Relaxed structures: Fm-3m BaS(100) on P4/nmm NaMgAs(001)

1 cell of BaS(100) on 1 of NaMgAs(001), with [01-1] along [100]; the film is strained by −3.4% and −3.4% in the plane and +1.4% along its normal. The learned potential PET-MAD placed the film on the substrate, for up to three pairs of terminations. DFT then relaxed up to 6 Å on each side of the interface, with the rest of the substrate held and the rest of the film rigid, and the same atoms of each slab alone.

The interface (6 As, 6 Ba, 6 Mg, 6 Na and 6 S atoms), relaxed in r2SCAN+rVV10:
30
Lattice="4.3654 0 0 0 4.3654 0 0 0 51.2" pbc="T T F"
Na 4.359 2.186 6.692
As 2.172 0.003 7.613
Mg 2.173 2.184 9.172
Mg 4.353 4.365 9.171
As 4.358 2.185 10.7
Na 2.183 0 11.715
Na 0 2.183 13.624
As 2.183 0 14.669
Mg 0 0 16.211
Mg 2.183 2.183 16.211
As 0 2.183 17.754
Na 2.183 0 18.799
Na 0 2.183 20.708
As 2.182 0.017 21.737
Mg 4.364 0.017 23.275
Mg 2.181 2.2 23.276
As 4.364 2.2 24.83
Na 2.186 0.017 25.779
Ba 0.005 2.205 28.378
S 2.188 0.022 28.473
Ba 2.19 0.024 31.642
S 0.007 2.207 31.607
S 2.19 0.021 34.861
Ba 0.007 2.204 34.861
Ba 2.19 0.021 38.099
S 0.007 2.204 38.099
Ba 0.011 2.209 41.344
S 2.194 0.028 41.353
Ba 2.194 0.022 44.54
S 0.011 2.205 44.512

The strained slab of Fm-3m BaS(100) alone (6 Ba and 6 S atoms), relaxed in r2SCAN+rVV10:
12
Lattice="4.3654 0 0 0 4.3654 0 0 0 30.24" pbc="T T F"
S 2.195 0.019 7.083
Ba 0.011 2.201 7.06
S 0.007 2.208 10.247
Ba 2.189 0.025 10.256
S 2.19 0.018 13.502
Ba 0.007 2.201 13.502
Ba 2.19 0.018 16.74
S 0.007 2.201 16.74
S 2.194 0.025 19.993
Ba 0.011 2.206 19.984
Ba 2.194 0.019 23.18
S 0.011 2.203 23.152
